Relaxed crystal structures

Ba2LaO3 (Immm), relaxed in r2SCAN:
{"group": "Immm", "cell": {"a": 3.771, "b": 5.369, "c": 11.597}, "sites": [["Ba", "4i", 0, 0, 0.3318], ["La", "2a", 0, 0, 0], ["O", "2d", 0.5, 0, 0.5], ["O", "4j", 0.5, 0, 0.1399]]}

BaLaPd2As2 (P-3m1), relaxed in r2SCAN:
{"group": "P-3m1", "cell": {"a": 4.382, "c": 8.778}, "sites": [["Ba", "1a", 0, 0, 0], ["La", "1b", 0, 0, 0.5], ["Pd", "2d", "1/3", "2/3", 0.2681], ["As", "2d", "1/3", "2/3", 0.7283]]}

BaLaSn (I4/mmm), relaxed in r2SCAN:
{"group": "I4/mmm", "cell": {"a": 5.097, "c": 18.667}, "sites": [["Ba", "4e", 0, 0, 0.1799], ["La", "4c", 0, 0.5, 0], ["Sn", "4e", 0, 0, 0.3781]]}

BaLa2Te3 (P-3m1), relaxed in r2SCAN:
{"group": "P-3m1", "cell": {"a": 4.696, "c": 11.62}, "sites": [["Ba", "1a", 0, 0, 0], ["La", "2d", "1/3", "2/3", 0.3485], ["Te", "1b", 0, 0, 0.5], ["Te", "2d", "1/3", "2/3", 0.8149]]}

BaLaO (P4/nmm), relaxed in PBEsol:
{"group": "P4/nmm", "origin": 2, "cell": {"a": 4.171, "c": 12.631}, "sites": [["Ba", "2c", 0.25, 0.25, 0.3662], ["La", "2c", 0.25, 0.25, 0.9115], ["O", "2a", 0.75, 0.25, 0]]}

BaLaSb (I4/mmm), relaxed in r2SCAN:
{"group": "I4/mmm", "cell": {"a": 4.958, "c": 18.886}, "sites": [["Ba", "4e", 0, 0, 0.1778], ["La", "4c", 0, 0.5, 0], ["Sb", "4e", 0, 0, 0.3733]]}
